Relaxed structures from a DFT study of S substituting for Si at the (110) twin boundary in MnP-type NiSi

They can include metastable forms and reference structures, such as a clean host or a free molecule. Learned potentials proposed many of the starting structures, and made any amorphous part.

A periodic cell (Ni72SSi71), relaxed in r2SCAN with the first 24 atoms held:
144
Lattice="5.5689 6.1081 0 -5.5689 6.1081 0 0 0 25.0817" pbc="T T T"
Ni -0.311 5.533 0.007
Ni -0.311 11.641 0.007
Si -0.963 3.313 0.412
Si -0.963 9.421 0.412
Si -1.763 7.01 0.972
Si 3.806 7.011 0.972
Ni 0.387 1.621 1.335
Ni -2.457 4.832 1.305
Ni 3.112 4.832 1.305
Ni 0.387 7.729 1.335
Si -4.619 5.471 1.932
Si 0.95 5.47 1.932
Si -1.834 2.417 23.15
Si -1.834 8.524 23.15
Ni -2.398 4.675 23.747
Ni 3.171 4.675 23.747
Ni 0.327 1.778 23.777
Ni 0.327 7.886 23.777
Si 1.022 3.957 24.109
Si 1.022 10.065 24.109
Si -3.747 6.367 24.67
Si 1.822 6.367 24.67
Ni -3.096 8.587 25.075
Ni 2.473 8.587 25.075
Si 1.89 3.083 2.242
Si 1.888 9.193 2.238
Ni -0.346 3.765 2.734
Ni -0.348 9.875 2.732
Ni -3.114 6.905 2.861
Ni 2.454 6.906 2.861
Si -0.907 1.539 3.271
Si -0.906 7.65 3.274
Si -1.848 5.175 3.63
Si 3.714 5.173 3.631
Ni -2.44 2.949 4.197
Ni -5.228 5.927 4.162
Ni 0.347 5.932 4.162
Ni -2.441 9.058 4.203
Si 0.946 9.778 4.642
Si 0.941 3.678 4.654
Si -3.723 7.353 5.079
Si 1.857 7.353 5.09
Ni -0.344 1.979 5.532
Ni -0.337 8.083 5.54
Ni -3.12 5.098 5.567
Ni 2.448 5.099 5.578
Si -0.922 5.81 6.067
Si 4.64 5.823 6.07
Si -1.865 3.38 6.463
Si -1.858 9.49 6.466
Ni 0.349 10.22 6.925
Ni 0.339 4.1 6.959
Ni -2.441 7.218 6.972
Ni 3.124 7.218 7.004
Si 0.933 1.841 7.442
Si 0.925 7.96 7.462
Si -3.714 5.519 7.878
Si 1.856 5.508 7.88
Ni -0.335 6.234 8.339
Ni 5.236 6.239 8.337
Ni 2.455 3.245 8.395
Ni 2.443 9.375 8.382
Si -0.932 4.008 8.898
Si -0.912 10.124 8.858
Si -1.89 7.616 9.22
Si 3.696 7.644 9.262
Ni 0.331 2.279 9.669
Ni 0.333 8.372 9.675
Ni -2.426 5.422 9.81
Ni 3.147 5.408 9.8
Si -4.662 6.101 10.304
Si 0.926 6.085 10.283
Si 1.809 3.726 10.616
Si 1.851 9.816 10.624
Ni -0.334 4.367 11.231
Ni -3.154 7.556 11.173
Ni 2.401 7.566 11.2
Ni -0.315 10.465 11.202
S -0.987 8.338 11.539
Si -1.005 2.17 11.565
Si 3.753 5.883 12.119
Si -1.879 5.819 12.151
Ni 3.117 3.654 12.529
Ni 0.301 6.714 12.533
Ni 0.305 0.578 12.561
Ni -2.452 3.627 12.557
Si 0.984 2.782 12.961
Si 1.002 8.959 12.976
Si 1.755 5.219 13.5
Si -3.817 5.203 13.56
Ni 2.454 7.38 13.835
Ni -0.37 4.478 13.873
Ni -3.126 7.362 13.863
Ni -0.388 10.615 13.918
Si -0.977 6.72 14.468
Si 4.615 6.749 14.481
Si -1.883 3.017 14.788
Si -1.898 9.124 14.776
Ni 0.335 8.435 15.237
Ni 0.351 2.336 15.287
Ni -2.452 5.292 15.436
Ni 3.105 5.313 15.402
Si 0.906 4.57 15.814
Si 0.904 10.66 15.842
Si -3.716 7.035 16.187
Si 1.842 7.044 16.175
Ni 2.44 3.159 16.74
Ni -0.348 6.288 16.707
Ni 5.222 6.28 16.709
Ni 2.442 9.259 16.745
Si -0.936 2.43 17.2
Si -0.938 8.546 17.181
Si -1.858 4.866 17.647
Si 3.707 4.865 17.634
Ni 0.339 4.136 18.076
Ni -2.447 7.129 18.127
Ni 3.119 7.126 18.122
Ni 0.339 10.245 18.089
Si -4.645 6.409 18.619
Si 0.921 6.409 18.613
Si 1.861 2.74 19.008
Si 1.861 8.847 19.011
Ni -0.337 2.022 19.5
Ni 2.441 5.013 19.547
Ni -0.337 8.13 19.493
Ni -3.126 5.012 19.557
Si -0.925 4.282 19.993
Si -0.93 10.391 19.995
Si -1.842 6.715 20.43
Si 3.724 6.714 20.428
Ni -2.441 2.863 20.919
Ni -5.227 5.992 20.886
Ni 0.343 5.994 20.882
Ni -2.44 8.972 20.917
Si 0.932 2.111 21.446
Si 0.929 8.219 21.444
Si -3.691 4.585 21.811
Si 1.88 4.587 21.808
Ni -0.328 3.845 22.22
Ni -0.329 9.953 22.221
Ni -3.131 6.814 22.348
Ni 2.437 6.815 22.347
Si -0.895 6.136 22.843
Si 4.673 6.137 22.844

A periodic cell (Ni72SSi71), relaxed in r2SCAN with the first 24 atoms held:
144
Lattice="5.5689 6.1081 0 -5.5689 6.1081 0 0 0 25.0817" pbc="T T T"
Ni -0.311 5.533 0.007
Ni -0.311 11.641 0.007
Si -0.963 3.313 0.412
Si -0.963 9.421 0.412
Si -1.763 7.01 0.972
Si 3.806 7.011 0.972
Ni 0.387 1.621 1.335
Ni -2.457 4.832 1.305
Ni 3.112 4.832 1.305
Ni 0.387 7.729 1.335
Si -4.619 5.471 1.932
Si 0.95 5.47 1.932
Si -1.834 2.417 23.15
Si -1.834 8.524 23.15
Ni -2.398 4.675 23.747
Ni 3.171 4.675 23.747
Ni 0.327 1.778 23.777
Ni 0.327 7.886 23.777
Si 1.022 3.957 24.109
Si 1.022 10.065 24.109
Si -3.747 6.367 24.67
Si 1.822 6.367 24.67
Ni -3.096 8.587 25.075
Ni 2.473 8.587 25.075
Si 1.889 3.082 2.236
Si 1.894 9.188 2.238
Ni -0.348 3.763 2.733
Ni -0.34 9.866 2.728
Ni -3.111 6.9 2.864
Ni 2.457 6.898 2.871
Si -0.902 1.536 3.272
Si -0.904 7.639 3.271
Si -1.853 5.168 3.636
Si 3.73 5.166 3.616
Ni -2.441 2.944 4.199
Ni -5.22 5.922 4.16
Ni 0.339 5.92 4.172
Ni -2.439 9.05 4.191
Si 0.943 3.661 4.643
Si 0.944 9.778 4.652
Si -3.71 7.344 5.09
Si 1.851 7.35 5.091
Ni -0.34 1.969 5.528
Ni 2.454 5.09 5.541
Ni -0.345 8.076 5.526
Ni -3.118 5.089 5.583
Si -0.914 5.819 6.109
Si 4.652 5.801 6.069
Si -1.872 3.361 6.459
Si -1.865 9.474 6.455
Ni 0.331 4.079 6.955
Ni -2.452 7.205 7.012
Ni 3.128 7.197 6.997
Ni 0.328 10.183 6.96
Si 0.92 1.82 7.44
Si 0.91 7.91 7.443
Si 1.886 5.468 7.801
Si -3.734 5.493 7.881
Ni 5.22 6.22 8.339
Ni 2.438 3.244 8.37
Ni -0.319 6.183 8.378
Ni 2.421 9.333 8.375
Si -0.973 3.965 8.876
Si -0.935 10.113 8.914
Si -1.898 7.617 9.276
Si 3.713 7.638 9.257
Ni 0.332 2.268 9.661
Ni 0.303 8.386 9.66
Ni -2.452 5.393 9.796
Ni 3.098 5.383 9.795
Si -4.684 6.072 10.302
S 0.963 6.102 10.372
Si 1.875 3.611 10.599
Si 1.822 9.808 10.612
Ni -0.326 4.307 11.192
Ni -3.185 7.518 11.228
Ni 2.439 7.552 11.184
Ni -0.332 10.438 11.258
Si -1.005 2.166 11.563
Si -1.045 8.264 11.574
Si -1.838 5.823 12.12
Si 3.768 5.876 12.174
Ni -2.489 3.627 12.539
Ni 3.082 3.655 12.531
Ni 0.318 0.59 12.563
Ni 0.286 6.673 12.556
Si 0.959 2.809 12.967
Si 0.946 8.907 12.964
Si -3.806 5.213 13.523
Si 1.764 5.219 13.556
Ni -0.384 4.497 13.879
Ni -3.106 7.393 13.857
Ni 2.451 7.394 13.855
Ni -0.389 10.61 13.888
Si -0.942 6.752 14.474
Si 4.613 6.763 14.486
Si -1.888 3.032 14.779
Si -1.892 9.146 14.784
Ni 0.35 2.356 15.284
Ni 0.343 8.47 15.289
Ni -2.454 5.323 15.408
Ni 3.116 5.325 15.425
Si 0.903 4.579 15.829
Si 0.908 10.695 15.824
Si -3.716 7.055 16.184
Si 1.847 7.059 16.187
Ni 2.442 3.17 16.748
Ni -0.347 6.302 16.71
Ni 5.223 6.303 16.716
Ni 2.441 9.282 16.743
Si -0.944 2.453 17.199
Si -0.943 8.559 17.204
Si -1.859 4.881 17.637
Si 3.711 4.88 17.643
Ni 0.34 4.151 18.084
Ni -2.448 7.14 18.129
Ni 3.12 7.139 18.131
Ni 0.341 10.259 18.082
Si -4.645 6.422 18.621
Si 0.923 6.422 18.62
Si 1.86 2.751 19.012
Si 1.861 8.86 19.01
Ni -0.338 2.032 19.502
Ni -0.337 8.142 19.505
Ni -3.127 5.023 19.55
Ni 2.442 5.023 19.553
Si -0.929 4.291 19.994
Si -0.928 10.399 19.994
Si -1.843 6.722 20.431
Si 3.726 6.722 20.432
Ni -2.44 2.87 20.919
Ni -5.226 5.998 20.885
Ni 0.343 5.998 20.885
Ni -2.44 8.979 20.92
Si 0.933 2.115 21.447
Si 0.933 8.224 21.448
Si -3.691 4.589 21.809
Si 1.878 4.59 21.811
Ni -0.329 3.847 22.22
Ni -0.329 9.955 22.219
Ni -3.132 6.816 22.349
Ni 2.437 6.817 22.35
Si -0.895 6.137 22.844
Si 4.674 6.137 22.845

A periodic cell (Ni72SSi71), relaxed in r2SCAN with the first 24 atoms held:
144
Lattice="5.5689 6.1081 0 -5.5689 6.1081 0 0 0 25.0817" pbc="T T T"
Ni -0.311 5.533 0.007
Ni -0.311 11.641 0.007
Si -0.963 3.313 0.412
Si -0.963 9.421 0.412
Si -1.763 7.01 0.972
Si 3.806 7.011 0.972
Ni 0.387 1.621 1.335
Ni -2.457 4.832 1.305
Ni 3.112 4.832 1.305
Ni 0.387 7.729 1.335
Si -4.619 5.471 1.932
Si 0.95 5.47 1.932
Si -1.834 2.417 23.15
Si -1.834 8.524 23.15
Ni -2.398 4.675 23.747
Ni 3.171 4.675 23.747
Ni 0.327 1.778 23.777
Ni 0.327 7.886 23.777
Si 1.022 3.957 24.109
Si 1.022 10.065 24.109
Si -3.747 6.367 24.67
Si 1.822 6.367 24.67
Ni -3.096 8.587 25.075
Ni 2.473 8.587 25.075
Si 1.891 3.083 2.239
Si 1.889 9.191 2.236
Ni -0.346 3.761 2.732
Ni -0.347 9.871 2.731
Ni -3.113 6.904 2.863
Ni 2.456 6.903 2.862
Si -0.904 1.535 3.269
Si -0.907 7.647 3.271
Si -1.849 5.171 3.629
Si 3.721 5.171 3.63
Ni -2.441 2.944 4.192
Ni -5.223 5.922 4.161
Ni 0.345 5.928 4.157
Ni -2.44 9.055 4.202
Si 0.944 3.675 4.649
Si 0.94 9.776 4.649
Si -3.712 7.345 5.088
Si 1.853 7.35 5.082
Ni -0.338 1.974 5.523
Ni -0.345 8.079 5.532
Ni -3.121 5.089 5.569
Ni 2.453 5.095 5.568
Si -0.92 5.805 6.066
Si 4.651 5.808 6.072
Si -1.859 3.374 6.451
Si -1.868 9.48 6.47
Ni 0.349 4.091 6.95
Ni -2.44 7.203 7.003
Ni 3.136 7.215 6.984
Ni 0.335 10.191 6.956
Si 0.935 1.833 7.428
Si 0.936 7.929 7.431
Si -3.721 5.502 7.873
Si 1.868 5.516 7.871
Ni -0.327 6.211 8.332
Ni 5.238 6.235 8.338
Ni 2.455 3.258 8.387
Ni 2.438 9.355 8.364
Si -0.97 3.985 8.851
Si -0.918 10.131 8.9
Si -1.835 7.63 9.25
Si 3.679 7.615 9.263
Ni 0.354 8.399 9.644
Ni 0.309 2.274 9.657
Ni -2.429 5.412 9.79
Ni 3.126 5.407 9.822
Si -4.66 6.08 10.296
Si 0.881 6.17 10.282
S 1.779 3.637 10.599
Si 1.846 9.809 10.615
Ni -0.32 4.386 11.17
Ni -3.128 7.531 11.188
Ni 2.422 7.539 11.216
Ni -0.321 10.452 11.234
Si -0.996 2.171 11.574
Si -0.979 8.271 11.56
Si -1.811 5.85 12.117
Si 3.764 5.853 12.156
Ni 0.332 0.576 12.54
Ni -2.46 3.63 12.531
Ni 3.058 3.593 12.52
Ni 0.322 6.676 12.549
Si 0.977 8.906 12.97
Si 0.927 2.749 13.121
Si -3.79 5.199 13.514
Si 1.769 5.197 13.52
Ni -0.387 4.491 13.885
Ni -3.095 7.37 13.853
Ni 2.465 7.381 13.864
Ni -0.376 10.612 13.881
Si -0.938 6.749 14.478
Si 4.632 6.757 14.483
Si -1.892 3.028 14.788
Si -1.891 9.151 14.758
Ni 0.341 2.348 15.348
Ni 0.344 8.463 15.281
Ni -2.45 5.321 15.411
Ni 3.118 5.322 15.413
Si 0.912 4.588 15.825
Si 0.908 10.693 15.818
Si -3.709 7.044 16.201
Si 1.853 7.055 16.188
Ni 2.447 3.17 16.741
Ni -0.345 6.302 16.713
Ni 5.226 6.298 16.72
Ni 2.434 9.281 16.749
Si -0.962 2.449 17.229
Si -0.94 8.557 17.201
Si -1.861 4.883 17.64
Si 3.71 4.879 17.637
Ni 0.34 4.147 18.078
Ni -2.444 7.142 18.138
Ni 3.114 7.136 18.142
Ni 0.34 10.261 18.08
Si -4.645 6.422 18.629
Si 0.918 6.419 18.624
Si 1.859 2.751 19.012
Si 1.855 8.861 19.014
Ni -0.339 2.032 19.513
Ni -0.339 8.142 19.505
Ni -3.126 5.022 19.555
Ni 2.442 5.02 19.55
Si -0.928 4.29 19.994
Si -0.928 10.399 19.993
Si -1.841 6.72 20.436
Si 3.726 6.717 20.438
Ni -2.441 2.868 20.92
Ni -5.226 5.996 20.889
Ni 0.344 5.997 20.888
Ni -2.44 8.978 20.92
Si 0.933 8.222 21.449
Si 0.935 2.115 21.451
Si -3.69 4.588 21.811
Si 1.879 4.589 21.81
Ni -0.329 3.846 22.219
Ni -0.329 9.954 22.219
Ni -3.131 6.815 22.351
Ni 2.437 6.816 22.353
Si -0.895 6.136 22.845
Si 4.673 6.137 22.846

A periodic cell (Ni72SSi71), relaxed in r2SCAN with the first 24 atoms held:
144
Lattice="5.5689 6.1081 0 -5.5689 6.1081 0 0 0 25.0817" pbc="T T T"
Ni -0.311 5.533 0.007
Ni -0.311 11.641 0.007
Si -0.963 3.313 0.412
Si -0.963 9.421 0.412
Si -1.763 7.01 0.972
Si 3.806 7.011 0.972
Ni 0.387 1.621 1.335
Ni -2.457 4.832 1.305
Ni 3.112 4.832 1.305
Ni 0.387 7.729 1.335
Si -4.619 5.471 1.932
Si 0.95 5.47 1.932
Si -1.834 2.417 23.15
Si -1.834 8.524 23.15
Ni -2.398 4.675 23.747
Ni 3.171 4.675 23.747
Ni 0.327 1.778 23.777
Ni 0.327 7.886 23.777
Si 1.022 3.957 24.109
Si 1.022 10.065 24.109
Si -3.747 6.367 24.67
Si 1.822 6.367 24.67
Ni -3.096 8.587 25.075
Ni 2.473 8.587 25.075
Si 1.89 3.082 2.241
Si 1.888 9.192 2.237
Ni -0.346 3.761 2.735
Ni -0.346 9.87 2.732
Ni -3.113 6.901 2.865
Ni 2.457 6.9 2.861
Si -0.902 1.534 3.272
Si -0.905 7.647 3.276
Si -1.851 5.168 3.636
Si 3.719 5.169 3.631
Ni -2.44 2.941 4.192
Ni -5.221 5.922 4.164
Ni 0.343 5.926 4.161
Ni -2.443 9.053 4.201
Si 0.939 3.667 4.656
Si 0.939 9.768 4.651
Si -3.705 7.341 5.093
Si 1.859 7.344 5.086
Ni -0.336 1.961 5.537
Ni -0.344 8.071 5.546
Ni -3.123 5.08 5.581
Ni 2.442 5.09 5.573
Si -0.926 5.797 6.064
Si 4.641 5.793 6.063
Si -1.861 3.362 6.458
Si -1.876 9.48 6.471
Ni 0.333 4.085 6.962
Ni -2.448 7.207 7.003
Ni 3.128 7.194 7.001
Ni 0.331 10.176 6.952
Si 0.959 7.925 7.435
Si 0.923 1.836 7.45
Si -3.756 5.498 7.87
Si 1.873 5.465 7.887
Ni 5.21 6.242 8.322
Ni 2.465 3.221 8.424
Ni -0.317 6.226 8.352
Ni 2.436 9.365 8.368
Si -0.947 3.987 8.899
Si -0.887 10.176 8.902
S -1.813 7.573 9.275
Si 3.683 7.64 9.266
Ni 0.32 2.271 9.674
Ni 0.317 8.392 9.676
Ni -2.456 5.418 9.8
Ni 3.135 5.394 9.822
Si -4.702 6.095 10.293
Si 0.934 6.075 10.306
Si 1.789 3.718 10.632
Si 1.828 9.81 10.609
Ni -0.357 4.362 11.226
Ni -3.168 7.563 11.174
Ni 2.405 7.557 11.204
Ni -0.344 10.446 11.219
Si -1.016 2.169 11.568
Si -1.003 8.291 11.629
Si 3.747 5.865 12.148
Si -1.846 5.858 12.159
Ni 0.313 0.582 12.545
Ni -2.485 3.629 12.536
Ni 3.083 3.637 12.523
Ni 0.309 6.683 12.529
Si 0.958 2.794 12.967
Si 0.979 8.894 12.995
Si -3.819 5.2 13.527
Si 1.754 5.203 13.516
Ni -3.102 7.375 13.827
Ni 2.471 7.369 13.843
Ni -0.393 4.489 13.877
Ni -0.392 10.586 13.875
Si -0.943 6.746 14.473
Si 4.628 6.736 14.478
Si -1.888 3.019 14.784
Si -1.892 9.125 14.781
Ni 0.351 2.34 15.278
Ni 0.35 8.45 15.296
Ni -2.453 5.312 15.407
Ni 3.114 5.307 15.403
Si 0.906 4.569 15.816
Si 0.907 10.679 15.818
Si -3.713 7.042 16.178
Si 1.859 7.041 16.183
Ni 2.44 3.16 16.742
Ni -0.343 6.29 16.705
Ni 5.225 6.29 16.71
Ni 2.443 9.268 16.745
Si -0.941 2.441 17.197
Si -0.945 8.549 17.203
Si -1.858 4.871 17.635
Si 3.709 4.872 17.633
Ni 0.342 4.143 18.076
Ni -2.448 7.129 18.127
Ni 3.123 7.131 18.13
Ni 0.341 10.25 18.076
Si -4.646 6.414 18.619
Si 0.923 6.414 18.617
Si 1.862 2.745 19.009
Si 1.862 8.853 19.01
Ni -0.336 2.028 19.5
Ni -3.125 5.017 19.549
Ni 2.444 5.017 19.548
Ni -0.336 8.136 19.501
Si -0.925 4.286 19.991
Si -0.926 10.394 19.991
Si -1.842 6.718 20.43
Si 3.727 6.717 20.431
Ni -2.439 2.867 20.918
Ni -5.225 5.995 20.884
Ni 0.344 5.995 20.884
Ni -2.439 8.975 20.918
Si 0.933 2.113 21.445
Si 0.933 8.221 21.447
Si -3.689 4.587 21.809
Si 1.88 4.588 21.809
Ni -0.328 3.846 22.219
Ni -0.328 9.954 22.218
Ni -3.131 6.815 22.348
Ni 2.438 6.815 22.349
Si -0.894 6.136 22.843
Si 4.674 6.136 22.843

A periodic cell (Ni72SSi71), relaxed in r2SCAN with the first 24 atoms held:
144
Lattice="5.5689 6.1081 0 -5.5689 6.1081 0 0 0 25.0817" pbc="T T T"
Ni -0.311 5.533 0.007
Ni -0.311 11.641 0.007
Si -0.963 3.313 0.412
Si -0.963 9.421 0.412
Si -1.763 7.01 0.972
Si 3.806 7.011 0.972
Ni 0.387 1.621 1.335
Ni -2.457 4.832 1.305
Ni 3.112 4.832 1.305
Ni 0.387 7.729 1.335
Si -4.619 5.471 1.932
Si 0.95 5.47 1.932
Si -1.834 2.417 23.15
Si -1.834 8.524 23.15
Ni -2.398 4.675 23.747
Ni 3.171 4.675 23.747
Ni 0.327 1.778 23.777
Ni 0.327 7.886 23.777
Si 1.022 3.957 24.109
Si 1.022 10.065 24.109
Si -3.747 6.367 24.67
Si 1.822 6.367 24.67
Ni -3.096 8.587 25.075
Ni 2.473 8.587 25.075
Si 1.891 3.081 2.237
Si 1.891 9.189 2.235
Ni -0.344 3.759 2.731
Ni -0.346 9.869 2.726
Ni -3.111 6.898 2.863
Ni 2.458 6.899 2.858
Si -0.902 1.53 3.269
Si -0.902 7.639 3.268
Si -1.851 5.164 3.631
Si 3.717 5.165 3.631
Ni -2.438 2.937 4.193
Ni -5.223 5.917 4.163
Ni 0.347 5.917 4.159
Ni -2.439 9.046 4.193
Si 0.946 3.66 4.645
Si 0.946 9.766 4.639
Si -3.711 7.338 5.088
Si 1.859 7.337 5.081
Ni -0.337 1.961 5.526
Ni -0.338 8.066 5.522
Ni -3.118 5.079 5.572
Ni 2.45 5.079 5.577
Si -0.922 5.798 6.068
Si 4.648 5.8 6.071
Si -1.854 3.361 6.453
Si -1.859 9.463 6.452
Ni 0.34 4.071 6.943
Ni 0.347 10.185 6.927
Ni -2.441 7.195 6.996
Ni 3.128 7.198 6.989
Si 0.926 7.923 7.436
Si 0.921 1.815 7.451
Si -3.716 5.489 7.873
Si 1.84 5.492 7.863
Ni -0.34 6.206 8.332
Ni 5.231 6.204 8.339
Ni 2.447 3.223 8.373
Ni 2.446 9.342 8.354
Si -0.916 3.968 8.897
Si -0.921 10.084 8.853
Si -1.871 7.617 9.258
Si 3.688 7.626 9.257
Ni 0.321 2.219 9.695
Ni 0.33 8.363 9.659
Ni -2.415 5.384 9.791
Ni 3.111 5.382 9.752
Si -4.619 6.049 10.273
Si 0.873 6.071 10.3
Si 1.812 3.663 10.6
Si 1.884 9.755 10.6
Ni -0.332 4.318 11.232
Ni -3.146 7.521 11.195
Ni 2.386 7.54 11.194
Ni -0.257 10.384 11.243
Si -1.035 2.166 11.591
Si -0.995 8.217 11.563
S 3.748 5.622 11.9
Si -1.803 5.836 12.142
Ni 0.297 0.578 12.52
Ni 3.082 3.569 12.548
Ni -2.481 3.625 12.559
Ni 0.347 6.679 12.56
Si 0.938 2.798 12.98
Si 0.951 8.919 13.01
Si -3.804 5.236 13.514
Si 1.823 5.258 13.522
Ni -0.367 4.519 13.889
Ni -3.103 7.413 13.858
Ni -0.362 10.616 13.943
Ni 2.405 7.491 14.007
Si -0.929 6.776 14.484
Si 4.624 6.808 14.463
Si -1.871 3.086 14.812
Si -1.901 9.173 14.807
Ni 0.351 2.404 15.32
Ni 0.324 8.496 15.334
Ni -2.453 5.365 15.419
Ni 3.121 5.37 15.393
Si 0.907 4.624 15.834
Si 0.915 10.731 15.839
Si -3.718 7.094 16.191
Si 1.84 7.081 16.236
Ni -0.35 6.335 16.731
Ni 5.225 6.34 16.717
Ni 2.436 3.215 16.759
Ni 2.437 9.313 16.76
Si -0.947 2.478 17.222
Si -0.96 8.59 17.23
Si -1.857 4.907 17.644
Si 3.715 4.92 17.634
Ni 0.339 4.174 18.092
Ni -2.454 7.16 18.144
Ni 0.341 10.282 18.093
Ni 3.124 7.168 18.159
Si -4.647 6.442 18.626
Si 0.925 6.443 18.634
Si 1.853 2.769 19.02
Si 1.85 8.88 19.023
Ni -0.34 2.05 19.518
Ni -0.342 8.155 19.518
Ni -3.13 5.036 19.556
Ni 2.443 5.035 19.554
Si -0.935 4.304 19.999
Si -0.933 10.412 19.997
Si -1.845 6.731 20.439
Si 3.728 6.729 20.445
Ni -2.442 2.879 20.923
Ni -5.226 6.007 20.889
Ni 0.342 6.006 20.89
Ni -2.441 8.988 20.922
Si 0.935 2.123 21.455
Si 0.933 8.23 21.456
Si -3.694 4.596 21.813
Si 1.876 4.595 21.813
Ni -0.332 3.852 22.221
Ni -0.332 9.961 22.222
Ni -3.134 6.82 22.353
Ni 2.434 6.82 22.355
Si -0.898 6.139 22.847
Si 4.672 6.139 22.847

A slab (Ni72SSi71), relaxed in r2SCAN with the first 24 atoms held:
144
Lattice="5.5689 6.1081 0 -5.5689 6.1081 0 0 0 37.12" pbc="T T F"
Si -1.821 2.359 17.306
Si -1.821 8.467 17.306
Ni 0.339 1.717 17.931
Ni -2.386 4.613 17.909
Ni 3.183 4.613 17.909
Ni 0.339 7.825 17.931
Si 1.032 3.9 18.268
Si 1.032 10.008 18.268
Si -3.737 6.305 18.835
Si 1.832 6.305 18.835
Ni -0.304 5.476 19.248
Ni -3.089 8.527 19.225
Ni 2.48 8.527 19.225
Ni -0.304 11.584 19.248
Si -0.96 3.261 19.644
Si -0.96 9.369 19.644
Si -1.754 6.962 20.218
Si 3.815 6.962 20.218
Ni -2.452 4.786 20.535
Ni 3.117 4.786 20.535
Ni 0.395 1.574 20.56
Ni 0.395 7.682 20.56
Si -4.607 5.432 21.175
Si 0.962 5.431 21.175
Si -1.679 5.723 6.492
Si 3.89 5.723 6.492
Ni 0.267 0.673 6.889
Ni -2.466 3.635 6.943
Ni 3.102 3.635 6.943
Ni 0.267 6.782 6.889
Si 0.972 2.791 7.09
Si 0.972 8.899 7.089
Si -3.855 5.226 7.543
Si 1.714 5.226 7.543
Ni -3.097 7.363 8.021
Ni 2.472 7.363 8.021
Ni -0.347 4.456 8.072
Ni -0.347 10.564 8.072
Si -0.967 6.747 8.692
Si 4.602 6.747 8.692
Si -1.86 2.976 8.979
Si -1.86 9.084 8.978
Ni 0.361 2.307 9.464
Ni -2.452 5.251 9.476
Ni 3.117 5.251 9.476
Ni 0.361 8.415 9.464
Si 0.935 4.542 9.974
Si 0.935 10.65 9.974
Si -3.681 6.999 10.337
Si 1.888 6.999 10.336
Ni 2.45 3.136 10.918
Ni -0.332 6.247 10.873
Ni 5.237 6.247 10.873
Ni 2.449 9.244 10.918
Si -0.927 2.4 11.379
Si -0.926 8.508 11.379
Si -1.857 4.849 11.764
Si 3.712 4.849 11.763
Ni 0.348 4.109 12.251
Ni -2.438 7.1 12.316
Ni 3.131 7.1 12.317
Ni 0.348 10.217 12.251
Si -4.627 6.374 12.771
Si 0.943 6.375 12.77
Si 1.856 2.701 13.177
Si 1.856 8.81 13.177
Ni -0.329 1.978 13.665
Ni -3.116 4.962 13.699
Ni 2.453 4.962 13.698
Ni -0.329 8.086 13.665
Si -0.924 4.236 14.151
Si -0.924 10.344 14.151
Si -1.834 6.66 14.597
Si 3.734 6.66 14.597
Ni -5.215 5.939 15.037
Ni 0.354 5.939 15.036
Ni -2.43 2.814 15.075
Ni -2.43 8.922 15.074
Si 0.942 2.058 15.608
Si 0.942 8.166 15.608
Si -3.678 4.534 15.966
Si 1.891 4.534 15.966
Ni -0.319 3.793 16.38
Ni -0.319 9.9 16.379
Ni -3.122 6.76 16.512
Ni 2.447 6.76 16.513
Si -0.886 6.077 16.999
Si 4.682 6.077 17
Si 1.895 3.036 21.467
Si 1.899 9.142 21.471
Ni -0.345 3.724 21.955
Ni -0.338 9.829 21.955
Ni -3.107 6.861 22.106
Ni 2.465 6.859 22.115
Si -0.89 1.496 22.513
Si -0.892 7.6 22.507
Si -1.842 5.131 22.866
Si 3.735 5.127 22.859
Ni -2.433 2.904 23.435
Ni -5.217 5.883 23.416
Ni 0.353 5.884 23.407
Ni -2.432 9.01 23.424
Si 0.954 3.62 23.856
Si 0.959 9.736 23.865
Si -3.713 7.316 24.338
Si 1.859 7.314 24.345
Ni -0.33 1.933 24.769
Ni -3.117 5.063 24.799
Ni 2.454 5.063 24.778
Ni -0.33 8.049 24.756
Si -0.937 5.797 25.312
Si 4.641 5.802 25.334
Si -1.861 3.34 25.695
Si -1.854 9.455 25.675
Ni 0.341 4.068 26.1
Ni 0.359 10.202 26.121
Ni -2.436 7.197 26.228
Ni 3.133 7.196 26.256
Si 0.926 1.831 26.733
Si 0.909 7.942 26.712
Si 1.797 5.498 27.027
Si -3.71 5.493 27.128
Ni 2.44 3.273 27.586
Ni -0.348 6.191 27.593
Ni 5.278 6.209 27.613
Ni 2.459 9.353 27.602
Si -0.945 3.978 28.018
Si -0.955 10.078 28.017
Si -1.843 7.633 28.493
Si 3.84 7.681 28.539
Ni 3.139 5.527 28.77
Ni 0.292 8.402 28.846
Ni 0.384 2.351 28.945
Ni -2.46 5.392 29
Si 1.059 6.285 29.475
Si -4.562 6.253 29.611
Si 1.853 3.94 29.864
Si 1.604 9.977 29.875
Ni -0.246 4.654 30.026
Ni 2.346 7.909 30.104
Ni -0.478 10.687 30.139
Ni -3.103 7.84 30.239
Si -1.624 3.148 30.61
S -2.126 9.645 31.277
